Relaxed structures: I4/mcm CuAl2(211) on Fm-3m Cu(100)

2 cells of CuAl2(211) on 12 of Cu(100), with [1-1-1] along [011]; the film is strained by +3.9% and +0.1% in the plane and −1.8% along its normal. The learned potential PET-MAD placed the film on the substrate, for up to three pairs of terminations. DFT then relaxed up to 6 Å on each side of the interface, with the rest of the substrate held and the rest of the film rigid, and the same atoms of each slab alone.

The interface (40 Al and 104 Cu atoms), relaxed in r2SCAN+rVV10:
144
Lattice="-5.0479 0 0 -2.5239 -15.1436 0 0 0 35.84" pbc="T T F"
Cu -5.048 -12.621 6.878
Cu -2.524 -12.621 6.878
Cu -5.048 -10.097 6.878
Cu -2.524 -10.097 6.878
Cu -5.048 -7.573 6.878
Cu -2.524 -7.573 6.878
Cu -5.048 -5.049 6.878
Cu -2.524 -5.049 6.878
Cu -5.048 -2.525 6.878
Cu -2.524 -2.525 6.878
Cu -2.524 -0.001 6.878
Cu 0 -0.001 6.878
Cu -6.311 -13.883 8.596
Cu -3.787 -13.883 8.596
Cu -6.31 -11.359 8.596
Cu -3.787 -11.359 8.596
Cu -6.31 -8.835 8.596
Cu -3.787 -8.835 8.596
Cu -3.787 -6.311 8.596
Cu -1.263 -6.311 8.596
Cu -3.787 -3.787 8.596
Cu -1.263 -3.787 8.596
Cu -3.787 -1.263 8.596
Cu -1.263 -1.263 8.596
Cu -5.047 -12.619 10.373
Cu -2.523 -12.619 10.373
Cu -5.047 -10.095 10.373
Cu -2.523 -10.095 10.373
Cu -5.047 -7.571 10.373
Cu -2.523 -7.571 10.373
Cu -5.047 -5.047 10.373
Cu -2.523 -5.047 10.373
Cu -5.047 -2.523 10.373
Cu -2.523 -2.523 10.373
Cu -5.047 0.001 10.373
Cu -2.523 0.001 10.373
Cu -6.31 -13.882 12.127
Cu -3.786 -13.882 12.127
Cu -6.31 -11.358 12.127
Cu -3.786 -11.358 12.127
Cu -6.31 -8.834 12.127
Cu -3.786 -8.834 12.127
Cu -3.786 -6.31 12.127
Cu -1.262 -6.31 12.127
Cu -3.786 -3.786 12.127
Cu -1.262 -3.786 12.127
Cu -3.786 -1.262 12.127
Cu -1.262 -1.262 12.127
Cu -5.106 -12.636 13.892
Cu -2.57 -12.644 13.875
Cu -5.037 -10.083 13.907
Cu -2.503 -10.085 13.896
Cu -4.971 -7.571 13.922
Cu -2.443 -7.572 13.91
Cu -5.002 -5.067 13.887
Cu -2.474 -5.063 13.897
Cu -5.064 -2.514 13.9
Cu -2.533 -2.512 13.902
Cu -2.606 -0.002 13.917
Cu -0.085 -0.004 13.915
Cu -6.362 -11.376 15.64
Cu -3.797 -11.402 15.594
Cu -3.759 -3.809 15.607
Cu -1.221 -3.798 15.649
Cu -6.525 -13.885 15.718
Cu -3.984 -13.891 15.711
Cu -6.209 -8.818 15.727
Cu -3.668 -8.82 15.691
Cu -3.592 -6.319 15.725
Cu -1.087 -6.312 15.709
Cu -1.369 -1.256 15.723
Cu -3.895 -1.247 15.697
Cu -4.902 -10.212 17.31
Cu -5.101 -2.551 17.448
Cu -2.667 -2.634 17.385
Cu -5.371 -12.646 17.495
Cu -2.452 -10.141 17.467
Cu -4.78 -5.026 17.464
Cu -2.79 -0.003 17.536
Cu -2.788 -15.097 17.568
Cu -2.907 -12.55 17.572
Cu -4.793 -7.561 17.554
Cu -2.279 -7.552 17.568
Cu -2.206 -5.013 17.553
Cu -5.967 -9.098 19.056
Cu -1.567 -1.53 19.106
Al -3.469 -6.076 19.268
Al -6.697 -13.57 19.351
Al -3.459 -8.849 19.444
Al -0.783 -3.844 19.424
Al -4.111 -1.216 19.406
Al -4.531 -11.383 19.458
Al -4.205 -14.343 19.647
Al -5.996 -6.772 19.716
Cu -3.247 -3.518 19.765
Cu -2.017 -11.052 19.878
Cu -3.216 -12.694 21.189
Cu -4.619 -5.106 21.178
Al -5.744 -9.294 21.424
Al -1.983 -1.738 21.439
Al -7.06 -14.888 21.721
Al -3.343 -7.299 21.721
Al -2.097 -4.743 21.723
Al -5.772 -12.296 21.77
Al -3.299 -10.326 22.024
Al -4.553 -2.755 21.989
Cu -4.508 -14.446 22.258
Cu -5.852 -6.878 22.272
Cu -2.038 -8.581 23.449
Cu -3.279 -1 23.451
Al -3.254 -12.713 23.681
Al -4.524 -5.143 23.665
Al -5.804 -10.723 23.968
Al -2.018 -3.151 23.968
Al -4.556 -8.177 24.051
Al -0.771 -0.605 24.051
Al -5.856 -13.757 24.331
Al -2.071 -6.185 24.331
Cu -3.305 -10.319 24.55
Cu -4.567 -2.747 24.55
Cu -4.58 -12.03 25.737
Cu -0.794 -4.458 25.737
Al -2.027 -8.607 25.968
Al -3.289 -1.035 25.968
Al -3.303 -14.172 26.197
Al -4.565 -6.6 26.197
Al -2.03 -11.628 26.267
Al -3.292 -4.056 26.267
Al -4.607 -9.633 26.592
Al -0.822 -2.061 26.592
Cu -5.855 -13.803 26.849
Cu -2.069 -6.231 26.849
Cu -3.347 -7.933 28.097
Cu -4.609 -0.361 28.097
Al -4.872 -11.973 28.305
Al -1.086 -4.402 28.305
Al -5.846 -7.626 28.45
Al -2.06 -0.054 28.45
Al -2.168 -10.154 28.579
Al -3.43 -2.582 28.579
Al -2.385 -13.046 28.671
Al -3.647 -5.474 28.671
Cu -4.727 -9.698 29.062
Cu -0.941 -2.126 29.062

The strained slab of I4/mcm CuAl2(211) alone (40 Al and 20 Cu atoms), relaxed in r2SCAN+rVV10:
60
Lattice="-5.0479 0 0 -2.5239 -15.1436 0 0 0 24" pbc="T T F"
Cu -5.742 -9.269 6.946
Cu -1.958 -1.701 6.947
Al -6.752 -13.503 7.333
Al -2.974 -5.928 7.329
Al -3.259 -8.837 7.426
Al -4.525 -1.269 7.429
Al -4.604 -11.351 7.527
Al -0.821 -3.786 7.523
Al -4.292 -14.567 7.659
Al -5.563 -6.992 7.66
Cu -2.039 -11.031 7.9
Cu -3.304 -3.46 7.901
Cu -3.312 -12.725 9.122
Cu -4.575 -5.153 9.123
Al -5.805 -9.312 9.386
Al -2.02 -1.742 9.387
Al -7.13 -14.908 9.725
Al -3.342 -7.335 9.723
Al -5.859 -12.333 9.804
Al -2.074 -4.762 9.803
Al -3.336 -10.345 10.024
Al -4.6 -2.775 10.025
Cu -4.583 -14.495 10.226
Cu -5.844 -6.923 10.228
Cu -2.061 -8.614 11.457
Cu -3.323 -1.042 11.456
Al -3.319 -12.753 11.65
Al -4.582 -5.182 11.651
Al -5.855 -10.77 11.962
Al -4.607 -8.224 12.045
Al -2.069 -3.198 11.962
Al -0.821 -0.652 12.045
Al -5.907 -13.804 12.325
Al -2.121 -6.232 12.325
Cu -3.356 -10.366 12.544
Cu -4.618 -2.794 12.544
Cu -4.631 -12.077 13.731
Cu -0.845 -4.505 13.731
Al -2.078 -8.654 13.962
Al -3.34 -1.082 13.962
Al -3.353 -14.219 14.191
Al -4.615 -6.647 14.191
Al -2.081 -11.674 14.261
Al -3.343 -4.103 14.261
Al -4.658 -9.68 14.586
Al -0.872 -2.108 14.586
Cu -5.905 -13.85 14.843
Cu -2.119 -6.278 14.843
Cu -3.398 -7.979 16.091
Cu -4.66 -0.407 16.091
Al -4.922 -12.02 16.3
Al -1.136 -4.448 16.3
Al -5.897 -7.673 16.444
Al -2.111 -0.101 16.444
Al -2.219 -10.201 16.573
Al -3.481 -2.629 16.573
Al -2.436 -13.093 16.665
Al -3.697 -5.521 16.665
Cu -4.777 -9.744 17.056
Cu -0.991 -2.172 17.056
